Relaxed surfaces of C2Be2Si (P63mc)

Miller indices refer to the conventional cell with roughly a = 3.0 Å, c = 9.9 Å. A slab's termination, or an adsorbate's site, needn't be the most stable one. Unless it was free, the lattice is the bulk crystal's, which may come from another functional.

A (0001) slab (8 Be, 8 C and 4 Si atoms), relaxed in r2SCAN with the first 10 atoms held:
20
Lattice="3.087 0 0 -1.5435 2.6735 0 0 0 32.2726" pbc="T T F"
Be 0 1.782 11.954
C 0 0 12.802
Be 1.544 0.891 13.16
Si 0 0 14.765
C 1.544 0.891 15.226
Be 1.544 0.891 17.047
C 0 0 17.895
Be 0 1.782 18.253
Si 0 0 19.859
C 0 1.782 20.319
Be 1.544 0.891 7.008
C 0 0 7.668
Be 0 1.782 8.11
Si 0 0 9.698
C 0 1.782 10.104
Be 0 1.782 22.17
C 0 0 22.907
Be 1.544 0.891 23.37
Si 0 0 25.048
C 1.544 0.891 25.277

A (10-10) slab (16 Be, 16 C and 8 Si atoms), relaxed in r2SCAN:
40
Lattice="3.087 0 0 0 10.187 0 0 0 23.5227" pbc="T T F"
Be 0 5.836 6.929
C 0 7.604 6.894
Be 0 9.281 6.977
C 1.544 0.085 7.615
C 1.544 5.253 7.746
Si 1.544 7.23 7.74
Si 1.544 1.882 7.771
Be 0 4.4 8.392
C 0 2.527 8.474
Be 0 0.374 8.591
Be 1.544 5.588 9.497
C 1.544 7.644 9.612
Be 1.544 9.399 9.709
Si 0 2.084 10.341
C 0 0.13 10.372
C 0 5.224 10.464
Si 0 7.168 10.474
C 1.544 2.544 11.218
Be 1.544 4.374 11.216
Be 1.544 0.514 11.318
Be 0 5.607 12.204
C 0 7.637 12.304
Be 0 9.467 12.306
Si 1.544 2.074 13.049
C 1.544 0.13 13.059
C 1.544 5.224 13.151
Si 1.544 7.178 13.182
Be 0 4.305 13.813
C 0 2.551 13.91
Be 0 0.494 14.025
Be 1.544 5.467 14.931
C 1.544 7.621 15.049
Be 1.544 9.493 15.13
C 0 0.159 15.777
Si 0 2.137 15.783
Si 0 6.976 15.752
C 0 5.178 15.908
Be 1.544 4.188 16.545
Be 1.544 0.742 16.594
C 1.544 2.511 16.628

A (10-15) slab (28 Be, 28 C and 14 Si atoms), relaxed in r2SCAN with the first 30 atoms held:
70
Lattice="3.087 0 0 1.5435 16.8065 0 0 0 27.4353" pbc="T T F"
C 3.087 10.495 11.721
Si 1.544 13.812 11.663
Be 3.087 8.563 12.127
Be 3.087 1.955 12.276
C 1.544 5.333 12.299
Be 1.544 16.612 12.397
C 1.544 1.029 12.532
Si 3.087 4.345 12.473
Be 1.544 10.004 12.546
C 3.087 13.382 12.569
C 1.544 8.369 13.342
Si 3.087 11.686 13.283
Be 1.544 6.437 13.747
C 3.087 3.207 13.919
Be 3.087 16.635 13.897
Be 3.087 14.486 14.017
Si 1.544 2.219 14.093
Be 3.087 7.877 14.167
C 1.544 11.256 14.189
C 1.544 15.709 14.152
Si 1.544 9.559 14.904
C 3.087 6.243 14.962
Be 3.087 4.311 15.368
C 1.544 1.08 15.54
Be 1.544 14.508 15.517
Be 1.544 12.36 15.638
Si 3.087 0.093 15.714
Be 1.544 5.751 15.787
C 3.087 9.129 15.81
C 3.087 13.583 15.773
Be 1.544 0.044 6.254
C 1.544 16.804 6.693
Be 1.544 15.242 7.552
Si 3.087 0.847 8.296
C 3.087 14.603 8.46
Be 3.087 12.943 9.093
C 1.544 0.899 9.269
C 1.543 5.33 9.33
Be 3.087 6.393 9.288
Be 1.544 14.269 9.336
Be 3.087 4.381 9.36
Si 3.087 15.964 9.949
C 1.544 12.511 10.047
Be 1.544 2.024 10.714
Be 1.543 4.172 10.727
C 3.087 7.499 10.673
Be 1.544 10.766 10.695
C 3.087 3.18 10.878
Si 1.543 6.608 10.922
C 1.544 15.475 10.869
Be 3.087 12.122 10.99
Be 1.543 2.461 16.532
C 1.544 4.085 16.49
Si 3.087 7.425 16.558
Be 3.087 10.383 17.123
C 1.543 15.74 17.068
Be 3.086 12.486 17.2
C 1.543 11.453 17.328
Si 3.087 14.875 17.416
Be 3.087 4.018 17.521
C 1.543 7.028 17.457
Si 1.543 5.462 18.5
Be 1.543 8.3 18.686
Be 1.544 10.333 18.7
C 3.086 13.618 18.725
C 3.087 4.834 18.975
C 3.087 9.251 19.023
Si 1.543 12.783 19.065
Si 3.087 10.521 20.333
C 1.543 11.4 20.296

A (10-13) slab (20 Be, 20 C and 10 Si atoms), relaxed in r2SCAN with the first 23 atoms held:
50
Lattice="3.087 0 0 1.5435 12.9654 0 0 0 26.4877" pbc="T T F"
C 1.544 9.746 11.061
Si 3.087 5.633 11.226
C 1.544 12.753 11.16
Be 3.087 3.269 11.633
Be 1.544 7.977 11.937
Be 3.087 9.476 11.983
C 1.544 2.436 12.111
Be 3.087 1.218 12.287
Si 1.544 11.289 12.276
C 3.087 4.892 12.91
C 3.087 8.092 13.162
Si 1.544 3.979 13.326
C 3.087 11.099 13.261
Be 1.544 1.615 13.733
Be 3.087 6.323 14.037
Be 1.544 7.822 14.083
C 3.087 0.782 14.212
Si 3.087 9.635 14.376
Be 3.087 12.53 14.387
C 1.544 3.238 15.011
C 1.544 6.438 15.262
Si 3.087 2.325 15.427
C 1.544 9.445 15.361
Be 3.087 12.938 6.334
C 3.087 0.073 6.752
Be 1.543 11.689 7.972
Si 3.087 1.238 8.116
C 1.544 1.525 9.024
C 3.087 11.32 8.99
Be 1.544 5.099 9.747
Be 1.544 11.169 9.935
Be 1.544 3.053 10.035
C 3.087 4.112 10.031
Be 3.087 9.813 9.995
Si 1.544 0.023 10.154
C 1.544 6.507 10.853
Be 1.544 4.818 15.543
Be 3.087 0.03 15.89
Be 3.087 6.539 16.261
Be 1.543 10.964 16.304
C 3.087 12.052 16.275
Si 1.543 8.114 16.628
C 3.087 1.526 17.056
C 3.087 7.75 17.443
Si 1.543 0.753 17.575
Be 3.087 11.214 17.867
Be 3.087 9.206 18.398
C 1.543 10.258 18.456
C 3.087 12.676 19.117
Si 1.543 11.835 19.391
